Relaxed structures from a DFT study of Ni substituting for Si at the Σ11 (113)[1-10] symmetric tilt grain boundary in fluorite CoSi2

They can include metastable forms and reference structures, such as a clean host or a free molecule. Learned potentials proposed many of the starting structures, and made any amorphous part.

A periodic cell (Co32NiSi63), relaxed in r2SCAN:
96
Lattice="10.6311 0 0 0 10.6311 0 0 0 10.6311" pbc="T T T"
Co 2.749 2.658 0.003
Co 5.321 5.229 0.003
Co 10.629 5.288 0.006
Co 2.69 7.978 0.006
Co 5.381 0.11 0.062
Co 7.869 2.602 0.058
Si 1.351 1.332 1.327
Si 9.343 1.348 1.313
Si 1.346 3.987 1.328
Si 9.296 3.977 1.331
Si 3.992 6.633 1.329
Si 6.646 6.626 1.327
Si 9.311 6.65 1.322
Si 1.322 6.653 1.336
Si 1.329 9.299 1.322
Si 4 9.311 1.332
Si 6.632 9.264 1.314
Si 9.274 9.333 1.306
Si 3.939 1.251 1.411
Si 3.929 4.048 1.404
Si 6.729 4.04 1.41
Co 7.85 0.126 2.53
Co 5.375 2.604 2.55
Co 0.021 2.664 2.647
Co 5.313 7.955 2.647
Co 10.594 8.015 2.645
Co 2.648 5.328 2.689
Co 8.01 5.347 2.691
Co 2.632 10.6 2.691
Si 9.27 1.352 3.949
Si 9.226 9.385 3.909
Si 1.33 1.341 3.995
Si 4.001 1.327 3.977
Si 6.629 1.349 4.024
Si 1.335 3.983 4.001
Si 4.028 3.951 3.96
Si 6.651 3.977 3.977
Si 9.317 3.982 4
Si 3.991 6.641 4.002
Si 1.308 6.671 3.978
Si 6.639 6.65 3.994
Si 9.319 6.668 3.999
Si 1.305 9.291 3.997
Si 3.996 9.293 4
Si 6.626 9.334 3.953
Co 5.313 0.014 5.334
Co 10.592 0.017 5.274
Co 2.69 2.653 5.313
Co 7.965 2.665 5.334
Co 0.004 5.318 5.316
Co 5.325 5.288 5.311
Co 2.657 7.976 5.314
Co 7.963 8.015 5.275
Si 1.323 1.319 6.632
Si 9.31 1.341 6.645
Si 1.327 3.976 6.642
Si 9.323 3.982 6.645
Si 1.317 6.66 6.629
Si 4.003 6.652 6.64
Si 6.657 6.653 6.633
Si 9.294 6.67 6.622
Si 1.311 9.318 6.624
Si 3.993 9.285 6.645
Si 6.638 9.3 6.643
Si 9.317 9.29 6.615
Si 3.993 1.336 6.66
Si 6.647 1.331 6.661
Si 3.995 3.983 6.65
Si 6.644 3.986 6.66
Co 2.634 5.345 7.946
Co 8.009 10.598 7.945
Co 0.001 2.653 8.003
Co 8.009 5.325 7.961
Co 0.002 7.977 7.969
Co 5.325 7.978 8.002
Co 2.653 10.602 7.964
Co 5.322 2.657 8.062
Si 3.932 1.255 9.244
Si 6.724 4.047 9.242
Si 3.917 4.064 9.229
Si 1.347 1.335 9.306
Si 6.729 1.251 9.25
Si 9.298 1.325 9.312
Si 9.276 3.949 9.342
Si 1.339 3.984 9.306
Si 3.995 6.637 9.306
Si 6.646 6.632 9.305
Si 9.322 6.641 9.301
Si 1.327 6.652 9.315
Si 1.335 9.285 9.303
Si 4.032 9.334 9.344
Si 6.651 9.311 9.312
Si 9.318 9.293 9.309
Co 0.024 0.012 10.626
Ni 5.308 2.671 10.62
Co 7.966 7.955 10.624

A periodic cell (Co32NiSi63), relaxed in r2SCAN:
96
Lattice="10.6311 0 0 0 10.6311 0 0 0 10.6311" pbc="T T T"
Co 5.32 0.006 0.006
Co 7.968 2.653 0
Si 1.325 1.327 1.328
Si 3.982 1.332 1.329
Ni 6.64 1.332 1.33
Si 9.3 1.331 1.327
Si 1.324 3.99 1.329
Si 3.974 3.991 1.332
Si 6.641 3.989 1.328
Si 9.306 3.992 1.322
Si 1.326 6.64 1.325
Si 3.981 6.646 1.329
Si 6.64 6.64 1.326
Si 9.3 6.646 1.329
Si 1.325 9.302 1.328
Si 3.976 9.292 1.323
Si 6.64 9.299 1.328
Si 9.308 9.29 1.329
Co 7.963 0.004 2.649
Co 2.659 0 2.656
Co 5.313 2.655 2.655
Co 10.621 2.657 2.656
Co 2.654 5.313 2.658
Co 7.97 5.311 2.657
Co 5.312 7.976 2.656
Co 10.627 7.975 2.657
Si 1.324 1.33 3.987
Si 3.973 1.329 3.994
Si 6.639 1.331 3.988
Si 9.304 1.323 3.991
Si 1.326 3.982 3.983
Si 3.99 3.981 3.978
Si 6.637 3.993 3.993
Si 9.303 3.993 3.992
Si 1.324 6.647 3.986
Si 3.982 6.639 3.983
Si 6.64 6.647 3.988
Si 9.299 6.643 3.984
Si 1.324 9.3 3.983
Si 3.978 9.299 3.991
Si 6.643 9.29 3.992
Si 9.286 9.314 3.975
Co 5.311 0 5.31
Co 2.654 2.657 5.313
Co 7.97 2.658 5.309
Co 5.31 5.314 5.312
Co 10.629 5.316 5.315
Co 2.653 7.972 5.315
Co 7.97 7.975 5.312
Co 10.623 10.628 5.31
Si 1.325 1.322 6.64
Si 3.981 1.332 6.645
Si 6.642 1.326 6.642
Si 9.298 1.33 6.644
Si 1.325 3.987 6.644
Si 3.983 3.983 6.639
Si 6.639 3.99 6.644
Si 9.299 3.982 6.644
Si 1.325 6.643 6.642
Si 3.984 6.647 6.644
Si 6.64 6.64 6.642
Si 9.297 6.648 6.643
Si 1.325 9.307 6.644
Si 3.984 9.299 6.644
Si 6.639 9.303 6.644
Si 9.298 9.299 6.64
Co 5.311 2.659 7.976
Co 10.627 2.657 7.972
Co 2.653 5.316 7.971
Co 7.971 5.313 7.972
Co 5.31 7.974 7.974
Co 10.629 7.972 7.971
Co 2.658 10.629 7.974
Co 7.97 10.629 7.977
Si 1.326 1.331 9.3
Si 3.977 1.324 9.293
Si 6.641 1.331 9.298
Si 9.308 1.328 9.29
Si 1.323 3.984 9.3
Si 3.977 3.993 9.296
Si 6.646 3.991 9.291
Si 9.29 3.979 9.309
Si 1.326 6.647 9.304
Si 3.985 6.642 9.301
Si 6.64 6.646 9.3
Si 9.298 6.639 9.299
Si 1.328 9.298 9.3
Si 3.995 9.315 9.313
Si 6.638 9.291 9.293
Si 9.304 9.298 9.296
Co 2.657 2.658 10.629
Co 5.311 5.307 10.63
Co 10.625 5.314 10.629
Co 2.658 7.974 10.629
Co 7.97 7.976 10.63
Co 10.625 10.63 10.629

A periodic cell (Co60NiSi119), relaxed in r2SCAN with the first 26 atoms held:
180
Lattice="9.3966 6.233 0 -5.638 6.233 0 0 0 24.167" pbc="T T T"
Si -1.751 3.025 0.036
Si 1.753 2.995 0.038
Si 3.632 9.229 0.038
Si 0.128 9.258 0.036
Si -3.774 4.719 1.103
Si 3.744 4.719 1.103
Si 0.012 4.784 1.135
Si 1.891 11.017 1.135
Si -1.89 6.442 1.382
Si 5.627 6.442 1.382
Si 0.009 0.153 1.489
Si 1.889 6.386 1.489
Si 1.903 6.186 22.574
Si 3.783 12.419 22.574
Si -1.891 6.326 22.694
Si 5.626 6.326 22.694
Co -0.003 2.228 22.853
Co 1.876 8.461 22.853
Si -3.765 4.527 23.04
Si 3.752 4.527 23.04
Si -0.001 4.692 23.037
Si 1.878 10.925 23.037
Co -3.831 6.83 24.094
Co 3.687 6.83 24.094
Co 0.06 6.886 24.142
Co 7.578 6.886 24.142
Co -1.873 4.111 2.033
Co 5.644 4.115 2.036
Co 1.869 4.048 2.057
Co 3.749 10.281 2.058
Si 1.88 1.769 2.289
Si -0.001 8.037 2.287
Si 3.764 8.002 2.289
Si 7.515 8.033 2.284
Si -0.014 3.498 3.294
Si 3.767 3.5 3.284
Si 1.866 9.732 3.299
Si 5.648 9.728 3.28
Co -1.876 7.449 3.45
Co -0.007 1.217 3.482
Co 5.645 7.443 3.451
Co 1.877 7.451 3.481
Si -1.878 5.208 4.053
Si 1.877 5.199 4.051
Si 5.639 5.2 4.069
Si 3.756 11.43 4.053
Si -3.755 6.888 4.721
Si -0.008 6.904 4.746
Si 3.767 6.884 4.719
Si 7.51 6.897 4.752
Co -3.754 4.64 5.256
Co -0.005 4.649 5.266
Co 3.756 4.639 5.268
Co 1.878 10.877 5.277
Si -1.877 8.564 5.546
Si 5.649 8.563 5.543
Si -0.013 2.34 5.551
Si 1.875 8.569 5.556
Si 1.872 4.079 6.444
Si 3.766 10.3 6.437
Si -1.882 4.077 6.454
Si 5.633 4.068 6.475
Co 1.869 1.76 6.714
Co 3.768 7.983 6.713
Co -0.004 8.012 6.757
Co 7.515 8.008 6.772
Si 3.738 5.745 7.27
Si 7.527 5.748 7.271
Si -3.758 5.751 7.256
Si 0 5.764 7.256
Si 1.881 7.446 7.941
Si -1.889 7.452 7.949
Si 0.005 1.203 7.954
Si 5.633 7.435 7.96
Co -1.874 5.213 8.517
Co 1.841 5.209 8.532
Co 5.631 5.201 8.521
Co 3.778 11.424 8.523
Si -1.886 2.918 8.749
Si 1.853 2.889 8.667
Si 3.8 9.11 8.662
Si -0.004 9.102 8.82
Si -3.652 4.636 9.742
Si -0.086 4.62 9.713
Si 3.807 4.651 9.705
Si 1.815 10.874 9.685
Co -1.995 8.6 9.929
Co 1.998 8.62 9.914
Co 0.017 2.337 10.001
Co 5.625 8.535 10.016
Si -0.015 0.06 10.51
Si 1.705 6.38 10.537
Si 5.645 6.164 10.617
Si -1.749 6.286 10.597
Co 1.872 4.045 10.785
Co 3.776 10.25 10.791
Si 1.884 1.571 10.939
Si 3.753 7.777 10.922
Ni -0.006 7.95 11.008
Si 7.522 7.943 10.958
Co 7.577 5.638 12.009
Si 0.113 3.218 12.136
Si 3.778 3.212 12.058
Co -3.796 5.607 12.055
Co 3.695 5.618 12.065
Si 1.855 9.448 12.056
Si 5.533 9.458 12.119
Co 0.056 5.545 12.154
Si 0.014 7.696 13.128
Si 1.891 1.466 13.207
Si 3.73 7.718 13.197
Si 7.535 7.743 13.19
Si -1.867 6.015 13.492
Si 5.636 6.041 13.458
Si 3.762 12.302 13.547
Si 1.881 6.062 13.585
Co 0.02 2.156 14.146
Co -1.861 8.362 14.099
Co 1.865 8.411 14.121
Co 5.628 8.367 14.108
Si 3.764 4.433 14.338
Si 1.871 10.696 14.326
Si -3.75 4.441 14.371
Si 0.002 4.451 14.378
Si -0.008 8.964 15.341
Si -1.882 2.737 15.358
Si 1.902 2.734 15.367
Si 3.761 8.968 15.364
Co 5.636 5.023 15.521
Co 3.755 11.241 15.547
Co -1.885 5.011 15.557
Co 1.899 5.003 15.577
Si 0.004 1.027 16.136
Si -1.873 7.263 16.121
Si 1.878 7.266 16.115
Si 5.636 7.266 16.127
Si -3.757 5.566 16.824
Si 0.001 5.58 16.799
Si 3.773 5.569 16.822
Si 7.511 5.579 16.79
Co 1.887 1.588 17.339
Co 0.002 7.834 17.331
Co 3.757 7.827 17.335
Co 7.516 7.83 17.334
Si -1.885 3.905 17.639
Si 1.889 3.896 17.641
Si 5.635 3.909 17.618
Si 3.763 10.136 17.63
Si 0.004 2.178 18.509
Si -1.872 8.404 18.521
Si 1.879 8.411 18.509
Si 5.638 8.404 18.52
Co -3.761 4.47 18.85
Co 0.003 4.489 18.808
Co 3.766 4.471 18.848
Co 1.879 10.723 18.801
Si -3.764 6.727 19.336
Si 0.008 6.734 19.329
Si 3.752 6.729 19.332
Si 7.525 6.732 19.332
Si -1.872 5.045 20.035
Si 1.879 5.046 20.032
Si 5.648 5.045 20.035
Si 3.751 11.278 20.033
Co 0.001 1.064 20.589
Co -1.876 7.285 20.589
Co 1.881 7.297 20.59
Co 5.641 7.284 20.588
Si 3.766 3.342 20.824
Si -0.006 3.38 20.759
Si 1.872 9.614 20.756
Si 5.642 9.574 20.825
Si 1.952 1.622 21.764
Si -0.078 7.877 21.78
Si 3.831 7.855 21.763
Si 7.439 7.876 21.781
Co 1.85 3.908 22.08
Co -1.854 3.958 22.095
Co 5.663 3.959 22.096
Co 3.729 10.14 22.081

A periodic cell (Co60NiSi119), relaxed in r2SCAN with the first 26 atoms held:
180
Lattice="9.3966 6.233 0 -5.638 6.233 0 0 0 24.167" pbc="T T T"
Si -1.751 3.025 0.036
Si 1.753 2.995 0.038
Si 3.632 9.229 0.038
Si 0.128 9.258 0.036
Si -3.774 4.719 1.103
Si 3.744 4.719 1.103
Si 0.012 4.784 1.135
Si 1.891 11.017 1.135
Si -1.89 6.442 1.382
Si 5.627 6.442 1.382
Si 0.009 0.153 1.489
Si 1.889 6.386 1.489
Si 1.903 6.186 22.574
Si 3.783 12.419 22.574
Si -1.891 6.326 22.694
Si 5.626 6.326 22.694
Co -0.003 2.228 22.853
Co 1.876 8.461 22.853
Si -3.765 4.527 23.04
Si 3.752 4.527 23.04
Si -0.001 4.692 23.037
Si 1.878 10.925 23.037
Co -3.831 6.83 24.094
Co 3.687 6.83 24.094
Co 0.06 6.886 24.142
Co 7.578 6.886 24.142
Co -1.873 4.111 2.035
Co 5.644 4.108 2.03
Co 1.869 4.045 2.052
Co 3.75 10.278 2.053
Si 1.881 1.766 2.291
Si -0.001 8.03 2.287
Si 3.763 8 2.29
Si 7.516 8.033 2.289
Si -0.012 3.493 3.293
Si 3.767 3.483 3.268
Si 1.869 9.719 3.282
Si 5.647 9.727 3.283
Co -0.004 1.215 3.486
Co -1.876 7.439 3.452
Co 1.878 7.446 3.483
Co 5.643 7.445 3.454
Si 1.871 5.192 4.045
Si 3.763 11.427 4.046
Si -1.878 5.196 4.062
Si 5.64 5.2 4.052
Si -3.752 6.882 4.729
Si -0.007 6.886 4.741
Si 3.766 6.877 4.729
Si 7.51 6.891 4.754
Co 3.75 4.624 5.231
Co 1.887 10.865 5.244
Co -3.759 4.633 5.262
Co -0.001 4.634 5.268
Si -0.006 2.33 5.558
Si -1.875 8.552 5.55
Si 1.879 8.561 5.553
Si 5.64 8.555 5.558
Si 5.634 4.042 6.404
Si 1.885 4.057 6.436
Si 3.754 10.295 6.438
Si -1.882 4.07 6.455
Co 1.877 1.747 6.735
Co 3.756 7.977 6.733
Co 0.004 7.98 6.758
Co 7.516 8.006 6.77
Si 3.743 5.726 7.237
Si 7.526 5.743 7.239
Si -3.777 5.737 7.266
Si 0.024 5.733 7.266
Si -0.003 1.198 7.95
Si -1.879 7.447 7.961
Si 1.885 7.421 7.959
Si 5.634 7.426 7.998
Co 5.636 5.147 8.371
Co -1.869 5.218 8.505
Co 1.893 5.169 8.521
Co 3.728 11.424 8.522
Si 1.882 2.857 8.689
Si 0.013 9.128 8.735
Si 3.743 9.118 8.672
Si -1.878 2.921 8.751
Si -0.086 4.603 9.703
Si -3.684 4.66 9.704
Si 3.94 4.694 9.831
Si 1.699 10.936 9.824
Co -0.01 2.296 10.011
Co -1.891 8.539 10.024
Co 1.941 8.555 10.011
Co 5.606 8.674 9.95
Si -0.019 0.042 10.529
Si 1.841 6.287 10.505
Ni 5.641 6.123 10.649
Si -1.858 6.179 10.611
Co 1.876 4.001 10.748
Co 3.747 10.252 10.765
Si 3.877 7.623 10.87
Si 7.387 7.741 10.871
Si 1.875 1.57 10.954
Si 0.023 7.96 10.957
Co 0.055 5.642 12.016
Si 0.098 3.247 12.106
Si 3.61 3.22 12.131
Co -3.808 5.608 12.065
Si 5.509 9.445 12.099
Si 2.055 9.454 12.13
Co 3.581 5.56 12.188
Co 7.684 5.588 12.16
Si 7.532 7.773 13.144
Si 1.866 1.475 13.221
Si 3.745 7.71 13.184
Si 0.015 7.768 13.19
Si 5.648 6.01 13.337
Si -1.872 6.043 13.469
Si 1.846 6.11 13.612
Si 3.768 12.339 13.608
Co 0.002 2.216 14.13
Co -1.886 8.37 14.124
Co 5.632 8.371 14.104
Co 1.891 8.434 14.15
Si -3.756 4.445 14.359
Si -0.006 4.49 14.367
Si 3.745 4.463 14.373
Si 1.882 10.731 14.363
Si -1.895 2.752 15.348
Si 1.889 2.764 15.377
Si -0.011 9.008 15.352
Si 3.776 8.987 15.368
Co -1.886 5.038 15.539
Co 5.629 5.056 15.517
Co 1.864 5.034 15.596
Co 3.779 11.265 15.589
Si -0.003 1.059 16.124
Si -1.883 7.283 16.141
Si 1.883 7.29 16.137
Si 5.635 7.291 16.129
Si -3.746 5.588 16.838
Si -0.018 5.608 16.818
Si 3.764 5.59 16.821
Si 7.51 5.601 16.793
Co 1.879 1.61 17.346
Co 3.762 7.843 17.35
Co -0.002 7.865 17.333
Co 7.515 7.851 17.335
Si -1.885 3.922 17.63
Si 1.88 3.916 17.649
Si 5.631 3.939 17.622
Si 3.767 10.147 17.643
Si -0.002 2.191 18.515
Si -1.879 8.42 18.526
Si 1.879 8.426 18.515
Si 5.642 8.418 18.526
Co -0.006 4.502 18.815
Co 3.76 4.485 18.849
Co 1.878 10.736 18.803
Co -3.754 4.481 18.857
Si -3.768 6.739 19.338
Si 0.007 6.747 19.327
Si 3.75 6.74 19.339
Si 7.524 6.745 19.329
Si -1.874 5.054 20.044
Si 1.873 5.055 20.036
Si 5.645 5.053 20.037
Si 3.753 11.286 20.034
Co -0.002 1.069 20.591
Co -1.877 7.293 20.589
Co 1.879 7.305 20.591
Co 5.641 7.289 20.591
Si 3.765 3.35 20.824
Si -0.009 3.386 20.761
Si 1.871 9.622 20.757
Si 5.645 9.579 20.828
Si 1.951 1.624 21.765
Si -0.079 7.88 21.782
Si 3.831 7.857 21.766
Si 7.438 7.879 21.784
Co 1.85 3.909 22.08
Co -1.854 3.96 22.099
Co 5.663 3.961 22.095
Co 3.729 10.142 22.08

A periodic cell (Co60NiSi119), relaxed in r2SCAN with the first 26 atoms held:
180
Lattice="9.3966 6.233 0 -5.638 6.233 0 0 0 24.167" pbc="T T T"
Si -1.751 3.025 0.036
Si 1.753 2.995 0.038
Si 3.632 9.229 0.038
Si 0.128 9.258 0.036
Si -3.774 4.719 1.103
Si 3.744 4.719 1.103
Si 0.012 4.784 1.135
Si 1.891 11.017 1.135
Si -1.89 6.442 1.382
Si 5.627 6.442 1.382
Si 0.009 0.153 1.489
Si 1.889 6.386 1.489
Si 1.903 6.186 22.574
Si 3.783 12.419 22.574
Si -1.891 6.326 22.694
Si 5.626 6.326 22.694
Co -0.003 2.228 22.853
Co 1.876 8.461 22.853
Si -3.765 4.527 23.04
Si 3.752 4.527 23.04
Si -0.001 4.692 23.037
Si 1.878 10.925 23.037
Co -3.831 6.83 24.094
Co 3.687 6.83 24.094
Co 0.06 6.886 24.142
Co 7.578 6.886 24.142
Co -1.873 4.11 2.03
Co 5.644 4.111 2.034
Co 1.87 4.046 2.056
Co 3.748 10.278 2.055
Si 1.883 1.767 2.289
Si -0.001 8.033 2.287
Si 3.761 8 2.289
Si 7.516 8.033 2.287
Si -0.013 3.492 3.289
Si 3.769 3.494 3.28
Si 1.867 9.728 3.295
Si 5.648 9.721 3.273
Co -0.003 1.214 3.481
Co -1.874 7.445 3.454
Co 1.876 7.449 3.483
Co 5.642 7.44 3.451
Si 1.879 5.195 4.05
Si -1.877 5.201 4.052
Si 5.64 5.199 4.059
Si 3.756 11.426 4.05
Si -3.753 6.88 4.721
Si 3.764 6.881 4.721
Si 7.512 6.892 4.745
Si -0.005 6.897 4.752
Co -3.755 4.627 5.247
Co -0.003 4.639 5.258
Co 3.761 4.633 5.26
Co 1.877 10.872 5.271
Si -1.873 8.558 5.548
Si 5.644 8.554 5.546
Si -0.003 2.331 5.552
Si 1.874 8.564 5.556
Si -1.881 4.059 6.441
Si 1.876 4.057 6.427
Si 3.763 10.284 6.428
Si 5.635 4.075 6.456
Co 1.88 1.746 6.723
Co 3.76 7.976 6.722
Co -0.001 8.009 6.773
Co 7.517 7.996 6.76
Si -3.759 5.735 7.24
Si 0.001 5.748 7.247
Si 3.751 5.736 7.264
Si 7.526 5.739 7.27
Si 0.002 1.188 7.949
Si -1.885 7.429 7.957
Si 1.886 7.429 7.957
Si 5.635 7.431 7.958
Co -1.883 5.189 8.496
Co 1.864 5.175 8.5
Co 5.634 5.207 8.528
Co 3.78 11.398 8.497
Si -1.89 2.887 8.747
Si 1.885 2.859 8.667
Si 3.775 9.079 8.678
Si -0.006 9.149 8.752
Si -3.662 4.583 9.701
Si -0.085 4.627 9.68
Si 3.825 4.615 9.693
Si 1.817 10.872 9.681
Co 0.019 2.338 9.984
Co -1.905 8.524 10.008
Co 5.624 8.502 10.019
Co 1.91 8.584 9.991
Si -0.004 0.06 10.457
Si 1.845 6.3 10.472
Si -1.869 6.163 10.598
Co 1.845 3.984 10.746
Si 5.645 6.113 10.765
Co 3.795 10.216 10.752
Si 1.874 1.558 10.944
Si 3.759 7.795 10.979
Si 7.533 7.95 10.992
Si 0.01 7.961 10.957
Co 3.557 5.582 11.912
Co 7.712 5.616 11.88
Co -3.803 5.608 12.04
Co 0.053 5.639 12.001
Si 0.079 3.235 12.113
Si 3.61 3.235 12.107
Si 5.527 9.443 12.126
Si 2.053 9.472 12.127
Si 1.863 1.478 13.213
Si 7.416 7.575 13.246
Si 0.029 7.771 13.188
Si 3.864 7.542 13.276
Ni 5.648 5.967 13.366
Si -1.858 6.06 13.459
Si 3.762 12.314 13.545
Si 1.849 6.091 13.554
Co -0.024 2.158 14.124
Co -1.88 8.4 14.106
Co 1.927 8.408 14.129
Co 5.637 8.502 14.169
Si 3.86 4.549 14.278
Si 1.782 10.779 14.292
Si -3.762 4.505 14.358
Si -0.002 4.457 14.362
Si -1.871 2.774 15.358
Si 1.885 2.752 15.36
Si 0.011 9.001 15.361
Si 3.751 9.004 15.375
Co 1.907 5.019 15.542
Co -1.874 5.06 15.528
Co 3.726 11.274 15.552
Co 5.631 5.036 15.656
Si -0.002 1.059 16.137
Si -1.875 7.3 16.13
Si 1.883 7.282 16.13
Si 5.637 7.305 16.129
Si -3.761 5.585 16.811
Si 0.011 5.595 16.792
Si 7.516 5.609 16.837
Si 3.753 5.585 16.856
Co 1.88 1.605 17.337
Co 0.004 7.842 17.334
Co 3.753 7.843 17.349
Co 7.524 7.864 17.34
Si -1.882 3.938 17.623
Si 1.892 3.915 17.632
Si 3.756 10.157 17.634
Si 5.629 3.919 17.657
Si 0.006 2.194 18.515
Si -1.875 8.414 18.522
Si 1.878 8.425 18.518
Si 5.638 8.418 18.521
Co -3.758 4.485 18.842
Co 0.004 4.502 18.801
Co 1.885 10.73 18.828
Co 3.751 4.477 18.87
Si -3.763 6.741 19.333
Si 0.006 6.743 19.332
Si 3.751 6.735 19.339
Si 7.524 6.744 19.33
Si -1.872 5.052 20.031
Si 1.869 5.052 20.04
Si 5.644 5.052 20.042
Si 3.759 11.287 20.038
Co 0.001 1.071 20.589
Co -1.876 7.289 20.59
Co 1.878 7.301 20.592
Co 5.64 7.293 20.591
Si 3.762 3.342 20.832
Si -0.007 3.389 20.756
Si 1.873 9.616 20.767
Si 5.644 9.584 20.82
Si 1.952 1.622 21.766
Si -0.08 7.878 21.784
Si 3.831 7.857 21.767
Si 7.439 7.88 21.782
Co 1.849 3.907 22.084
Co -1.854 3.962 22.092
Co 5.662 3.96 22.099
Co 3.73 10.142 22.083

A periodic cell (Co60NiSi119), relaxed in r2SCAN with the first 26 atoms held:
180
Lattice="9.3966 6.233 0 -5.638 6.233 0 0 0 24.167" pbc="T T T"
Si -1.751 3.025 0.036
Si 1.753 2.995 0.038
Si 3.632 9.229 0.038
Si 0.128 9.258 0.036
Si -3.774 4.719 1.103
Si 3.744 4.719 1.103
Si 0.012 4.784 1.135
Si 1.891 11.017 1.135
Si -1.89 6.442 1.382
Si 5.627 6.442 1.382
Si 0.009 0.153 1.489
Si 1.889 6.386 1.489
Si 1.903 6.186 22.574
Si 3.783 12.419 22.574
Si -1.891 6.326 22.694
Si 5.626 6.326 22.694
Co -0.003 2.228 22.853
Co 1.876 8.461 22.853
Si -3.765 4.527 23.04
Si 3.752 4.527 23.04
Si -0.001 4.692 23.037
Si 1.878 10.925 23.037
Co -3.831 6.83 24.094
Co 3.687 6.83 24.094
Co 0.06 6.886 24.142
Co 7.578 6.886 24.142
Co -1.873 4.107 2.033
Co 5.644 4.107 2.033
Co 1.87 4.044 2.055
Co 3.748 10.276 2.056
Si 1.882 1.764 2.293
Si -0.001 8.03 2.29
Si 3.76 7.997 2.293
Si 7.516 8.029 2.29
Si -0.011 3.485 3.293
Si 3.767 3.484 3.28
Si 1.866 9.717 3.292
Si 5.648 9.716 3.277
Co -0.004 1.207 3.486
Co -1.875 7.435 3.455
Co 1.874 7.439 3.486
Co 5.642 7.435 3.456
Si -1.875 5.189 4.061
Si 1.878 5.183 4.054
Si 5.636 5.189 4.06
Si 3.755 11.416 4.054
Si -3.753 6.867 4.725
Si 3.762 6.866 4.724
Si 7.512 6.878 4.747
Si -0.008 6.879 4.752
Co -3.758 4.615 5.257
Co 0.002 4.623 5.269
Co 3.757 4.615 5.262
Co 1.873 10.855 5.267
Si -0.003 2.314 5.561
Si -1.876 8.539 5.554
Si 1.87 8.547 5.561
Si 5.643 8.54 5.553
Si -1.88 4.037 6.444
Si 1.879 4.033 6.445
Si 3.757 10.266 6.43
Si 5.633 4.042 6.452
Co 1.879 1.721 6.732
Co 3.754 7.954 6.729
Co -0.006 7.975 6.777
Co 7.519 7.971 6.773
Si -3.764 5.709 7.263
Si 0.011 5.716 7.268
Si 3.746 5.709 7.267
Si 7.522 5.714 7.265
Si 5.631 7.396 7.95
Si 0.008 1.163 7.967
Si -1.889 7.4 7.973
Si 1.878 7.398 7.961
Co 1.878 5.145 8.535
Co -1.874 5.157 8.501
Co 5.629 5.163 8.518
Co 3.757 11.372 8.509
Si 1.883 2.825 8.692
Si 3.762 9.058 8.677
Si -1.88 2.871 8.751
Si -0.019 9.107 8.754
Si -3.676 4.563 9.696
Si -0.074 4.592 9.703
Si 3.834 4.571 9.727
Si 1.807 10.832 9.682
Co 0.041 2.312 10.008
Co -1.927 8.498 10.027
Co 1.891 8.545 9.999
Co 5.619 8.469 10.004
Si -0.009 0.019 10.493
Si 1.841 6.266 10.512
Si -1.873 6.124 10.605
Si 5.655 6.124 10.626
Co 1.875 3.962 10.799
Co 3.752 10.186 10.755
Si 3.753 7.758 10.94
Si 1.877 1.49 11.022
Si -0.017 7.924 10.964
Si 7.54 7.914 10.958
Co -3.831 5.515 11.934
Co 7.611 5.643 12.016
Co 0.056 5.663 12.012
Co 3.689 5.596 12.05
Si 5.543 9.419 12.1
Si 1.996 9.473 12.121
Si 0.161 3.212 12.167
Si 3.577 3.178 12.174
Ni 1.873 1.498 13.171
Si 3.749 7.7 13.212
Si 0.025 7.775 13.204
Si 7.532 7.758 13.201
Si 5.659 6.041 13.451
Si -1.985 6.16 13.465
Si 1.866 6.106 13.563
Si -5.537 6.211 13.566
Co 1.908 8.442 14.14
Co 5.624 8.357 14.111
Co -0.077 2.282 14.201
Co -1.794 8.45 14.188
Si -3.761 4.45 14.319
Si -0.052 4.561 14.319
Si 1.907 10.749 14.343
Si 3.774 4.494 14.362
Si 1.894 2.726 15.313
Si -1.927 2.793 15.368
Si 0.034 9.019 15.377
Si 3.781 9.011 15.367
Co 1.868 5.035 15.548
Co -1.917 5.079 15.519
Co 5.654 5.068 15.534
Co 3.785 11.291 15.542
Si 0 1.077 16.132
Si -1.877 7.311 16.149
Si 1.883 7.293 16.13
Si 5.64 7.302 16.147
Si -3.757 5.612 16.827
Si -0.015 5.614 16.791
Si 3.763 5.596 16.814
Si 7.531 5.62 16.8
Co 3.759 7.856 17.34
Co 7.511 7.873 17.346
Co 1.881 1.624 17.355
Co 0.013 7.861 17.35
Si 1.881 3.925 17.615
Si 5.642 3.943 17.629
Si -1.892 3.952 17.623
Si 3.768 10.169 17.626
Si 0.002 2.201 18.517
Si -1.873 8.427 18.526
Si 1.888 8.433 18.52
Si 5.635 8.431 18.53
Co -3.759 4.499 18.847
Co -0.002 4.512 18.796
Co 3.761 4.492 18.838
Co 1.885 10.746 18.804
Si 3.751 6.746 19.333
Si -3.767 6.752 19.341
Si 0.01 6.75 19.336
Si 7.524 6.754 19.331
Si -1.872 5.059 20.038
Si 1.875 5.056 20.024
Si 5.646 5.059 20.034
Si 3.754 11.294 20.038
Co -0.002 1.076 20.593
Co -1.875 7.296 20.591
Co 1.883 7.306 20.593
Co 5.639 7.296 20.59
Si -0.008 3.396 20.753
Si 3.764 3.356 20.818
Si 1.874 9.627 20.756
Si 5.643 9.589 20.821
Si 1.953 1.628 21.767
Si -0.078 7.882 21.783
Si 3.832 7.858 21.769
Si 7.436 7.882 21.785
Co 1.849 3.913 22.077
Co -1.854 3.962 22.094
Co 5.663 3.964 22.093
Co 3.729 10.143 22.081
